Relaxed surfaces of Sc7Y6Te8Se6 (R-3)

Miller indices refer to the conventional cell with roughly a = 10.9 Å, c = 20.2 Å. A slab's termination, or an adsorbate's site, needn't be the most stable one. Unless it was free, the lattice is the bulk crystal's, which may come from another functional.

A (3-1-24) slab (28 Sc, 24 Se, 32 Te and 24 Y atoms), relaxed in r2SCAN with the first 54 atoms held:
108
Lattice="9.2748 0 0 -3.6599 25.9318 0 0 0 24.5941" pbc="T T F"
Y 0.105 9.526 10.64
Y -1.604 12.95 10.581
Sc 1.901 14.742 10.631
Te -0.903 6.529 10.696
Sc 3.581 11.207 10.737
Se 0.912 21.286 10.71
Te 6.512 0.935 10.818
Se 0.873 2.699 10.755
Te 4.82 4.635 10.812
Sc 5.615 7.427 10.832
Te 4.717 13.919 10.845
Se 2.712 17.58 10.772
Sc 0.225 18.701 10.818
Sc -1.93 22.085 10.845
Y 2.114 23.836 10.802
Te -0.868 24.889 10.801
Sc 7.649 3.646 10.926
Te 6.41 10.219 10.851
Se 1.082 12.154 10.908
Te -0.837 15.897 10.863
Y 5.456 16.95 10.861
Se 4.858 23.205 10.891
Sc 0.054 0.112 11.032
Y 1.85 5.328 11.024
Te 2.858 8.325 10.967
Se -2.617 19.499 10.954
Y 3.558 1.903 11.082
Y 1.204 21.29 13.512
Se 7.38 3.694 13.641
Te 1.905 14.869 13.627
Y 2.913 17.866 13.57
Sc 4.709 23.082 13.562
Sc 6.692 1.109 13.749
Y -0.694 6.244 13.733
Te 5.599 7.297 13.731
Te 0.045 9.275 13.749
Se 3.68 11.039 13.686
Te -1.647 12.975 13.743
Sc 6.388 19.547 13.668
Se 5.519 25.92 13.703
Sc 4.537 4.493 13.776
Se 2.051 5.613 13.822
Sc -0.852 15.767 13.762
Te -0.058 18.558 13.782
Se 3.889 20.494 13.839
Te -1.75 22.258 13.776
Te 1.971 24.236 13.794
Y -1.011 25.289 13.792
Se 3.85 1.907 13.884
Sc 1.182 11.986 13.857
Te 5.665 16.664 13.898
Sc 2.861 8.452 13.963
Y 6.366 10.243 14.013
Y 4.657 13.668 13.954
Te 3.602 1.857 7.635
Te 1.856 5.591 7.646
Te 5.612 7.579 7.61
Te 5.569 16.6 7.637
Te 1.913 24.06 7.56
Se 7.245 13 7.726
Te 0.094 18.54 7.694
Te -1.666 22.204 7.693
Te -3.56 25.928 7.713
Se -0.129 9.175 7.778
Se 3.719 20.283 7.811
Y 6.595 1.134 7.944
Se 7.517 3.806 7.854
Y 4.824 4.644 7.924
Se 3.91 11.173 7.93
Se 2.068 14.98 7.888
Sc 8.326 6.428 7.959
Y -0.704 15.537 7.99
Sc 0.728 2.891 8.142
Y 2.662 8.638 8.052
Sc 6.625 10.378 8.081
Sc 4.551 13.77 8.105
Sc -0.828 24.982 8.061
Sc 2.865 17.694 8.212
Y 6.394 19.485 8.236
Sc 1.217 21.217 8.172
Y 4.67 22.937 8.19
Y 0.093 0.256 16.404
Sc 3.546 1.977 16.422
Y 7.643 3.709 16.358
Sc 1.897 5.499 16.382
Sc 0.211 9.423 16.489
Sc 7.412 12.816 16.513
Y 2.1 14.555 16.542
Sc 4.034 20.303 16.452
Sc 1.931 24.143 16.533
Y 5.466 7.656 16.605
Sc 5.711 16.766 16.635
Se 2.695 8.213 16.706
Se 0.853 12.021 16.664
Y -0.062 18.549 16.67
Se 6.52 19.388 16.74
Y -1.832 22.06 16.65
Se 1.044 2.91 16.783
Se 4.891 14.018 16.816
Te 6.428 0.989 16.901
Te 4.669 4.653 16.9
Se 6.792 10.193 16.868
Te 2.906 17.603 16.948
Te 4.663 23.197 16.881
Te -0.807 6.594 16.957
Te -0.85 15.614 16.984
Te 1.161 21.337 16.959
Te -0.811 25.066 17.034

A (2-1-13) slab (21 Sc, 18 Se, 24 Te and 18 Y atoms), relaxed in r2SCAN with the first 29 atoms held:
81
Lattice="9.2748 0 0 2.8074 17.8346 0 0 0 28.0311" pbc="T T F"
Se 7.38 1.256 11.911
Se 6.657 17.287 11.858
Sc 4.537 2.021 12.176
Se 2.051 3.119 12.406
Y 8.581 3.756 12.422
Te 5.599 4.795 12.593
Te 9.32 6.743 12.935
Sc 2.861 5.896 13.011
Se 3.68 8.493 13.163
Y 6.366 7.655 13.355
Sc 10.457 9.399 13.488
Te 7.628 10.394 13.537
Te 11.179 12.281 13.735
Y 4.657 11.042 13.86
Sc 8.422 13.144 14.016
Y 2.913 15.246 14.171
Te 5.665 14.008 14.297
Te 9.217 15.895 14.494
Sc 6.388 16.889 14.544
Y 7.671 0.799 14.676
Se 3.889 17.795 14.868
Sc 1.901 2.558 15.02
Te 4.717 1.711 15.096
Te 8.438 3.659 15.438
Y 5.456 4.698 15.609
Se 2.712 5.335 15.625
Sc 9.5 6.432 15.855
Se 6.657 7.198 16.12
Se 10.187 9.001 16.173
Se 7.109 11.694 7.692
Se 11.369 13.398 8.038
Te 5.663 15.325 7.982
Sc 4.703 12.757 8.279
Y 8.593 14.006 8.298
Te 9.423 16.962 8.427
Se 0.93 0.806 8.93
Sc 2.894 15.973 8.879
Te 4.841 2.757 9.047
Y 3.656 0.045 9.215
Te 8.394 4.515 9.26
Sc 7.687 1.631 9.402
Y 1.897 3.349 9.704
Te 2.918 6.329 9.677
Sc 5.66 5.373 9.917
Te 6.427 8.157 10.02
Y 9.407 7.367 10.122
Y 7.669 10.931 10.341
Se 10.358 10.022 10.541
Sc 3.568 9.035 10.608
Sc 11.161 12.71 10.692
Te 4.678 11.738 10.892
Te 8.431 13.766 11.208
Y 5.455 14.718 11.152
Se 2.721 15.438 11.404
Sc 9.488 16.522 11.456
Sc 7.357 9.766 16.576
Se 4.849 10.85 16.627
Te 8.413 12.522 16.823
Y 2.115 11.57 16.879
Te 2.892 14.55 17.14
Sc 5.683 13.578 17.339
Sc 4.002 17.253 17.423
Se 6.487 16.266 17.49
Y 9.176 15.357 17.69
Y 4.631 1.086 17.909
Te 7.61 0.297 18.011
Sc 8.378 3.081 18.114
Y 2.865 5.104 18.327
Te 1.845 2.124 18.354
Sc 6.35 6.822 18.629
Te 5.643 3.938 18.771
Y 10.381 8.409 18.816
Te 9.196 5.697 18.985
Se 3.832 7.648 19.101
Sc 4.676 10.316 19.152
Te 7.422 9.326 19.604
Y 8.252 12.282 19.733
Sc 2.867 13.531 19.752
Te 1.907 10.963 20.049
Se 5.476 12.89 19.993
Se 9.736 14.594 20.339

A (10-11) slab (28 Sc, 24 Se, 32 Te and 24 Y atoms), relaxed in r2SCAN with the first 54 atoms held:
108
Lattice="9.2748 0 0 -3.6599 17.6793 0 0 0 32.4954" pbc="T T F"
Se 1.043 4.644 12.36
Se 3.85 13.484 12.36
Sc 3.885 3.846 12.497
Sc -2.583 12.686 12.497
Se 6.372 2.774 12.825
Se -0.096 11.613 12.825
Y -0.159 2.208 13.118
Y 2.649 11.048 13.118
Te 2.823 1.215 13.469
Te 5.63 10.055 13.469
Sc 5.561 0.049 13.633
Sc -0.906 8.889 13.633
Te 1.91 8.183 14.108
Te 4.717 17.023 14.108
Y 4.864 7.182 14.18
Y -1.604 16.021 14.18
Se 7.549 6.54 14.752
Se 1.082 15.379 14.752
Sc 0.773 5.589 14.905
Sc 3.581 14.429 14.905
Te 3.602 4.694 15.341
Te 6.41 13.534 15.341
Y 6.572 3.971 15.371
Y 0.105 12.81 15.371
Te 0.05 2.946 16.078
Te 2.858 11.786 16.078
Sc 2.807 2.054 16.248
Sc 5.615 10.894 16.248
Te 5.564 1.162 16.418
Te -0.903 10.002 16.418
Y 8.317 0.137 17.125
Y 1.85 8.977 17.125
Te 4.82 8.253 17.155
Te -1.647 17.093 17.155
Sc 7.649 7.358 17.59
Sc 1.182 16.198 17.59
Se 0.873 6.408 17.743
Se 3.68 15.248 17.743
Y 3.558 5.766 18.316
Y -2.909 14.605 18.316
Te 6.512 4.765 18.387
Te 0.045 13.604 18.387
Sc 0.054 4.059 18.862
Sc 2.861 12.899 18.862
Te 2.792 2.893 19.027
Te 5.599 11.732 19.027
Y 5.774 1.9 19.377
Y -0.694 10.74 19.377
Se 8.518 1.334 19.67
Se 2.051 10.174 19.67
Sc 1.73 0.262 19.998
Sc 4.537 9.101 19.998
Se 7.38 8.304 20.135
Se 0.912 17.143 20.135
Te -0.721 16.61 7.687
Te 5.748 7.687 7.779
Sc -3.423 17.168 8.078
Te 4.746 14.7 8.215
Te 1.991 6.177 8.414
Y 1.922 15.678 8.703
Y -0.944 6.674 8.759
Se 7.37 4.195 9.239
Sc 4.792 5.342 9.198
Se 0.889 13.183 9.248
Sc -1.693 14.225 9.201
Te 3.782 2.668 9.623
Te 6.585 11.531 9.63
Y 0.912 3.725 9.81
Y 3.62 12.494 9.82
Te 2.687 9.686 10.256
Te -0.051 0.885 10.415
Sc 6.471 1.916 10.369
Sc 0.028 10.911 10.377
Y 5.695 8.781 10.644
Y -0.73 17.581 10.677
Se -0.771 8.172 11.053
Se 2.057 16.935 11.119
Sc 4.668 15.806 11.161
Sc 1.79 7.023 11.33
Se 4.589 6.297 11.587
Se -1.85 15.11 11.613
Se 3.833 6.651 20.908
Se -2.662 15.517 20.883
Sc 6.633 5.924 21.166
Sc 0.095 14.821 21.334
Se -0.082 4.776 21.442
Se 2.705 13.692 21.376
Y 5.492 13.046 21.819
Y 2.727 4.167 21.851
Sc 8.395 2.036 22.119
Sc 1.952 11.031 22.127
Te -0.802 12.063 22.08
Te 5.735 3.262 22.239
Y 4.802 0.453 22.675
Y -1.765 9.223 22.686
Te 1.838 1.417 22.865
Te 4.64 10.279 22.872
Se 3.873 17.444 23.247
Sc 3.631 7.605 23.298
Se 1.053 8.752 23.256
Sc -2.82 16.402 23.294
Y 0.091 6.273 23.736
Y 2.841 14.949 23.793
Te 6.431 6.771 24.082
Te 0.017 15.926 24.281
Sc -1.09 13.459 24.417
Te 2.675 5.261 24.717
Te 5.484 14.017 24.808
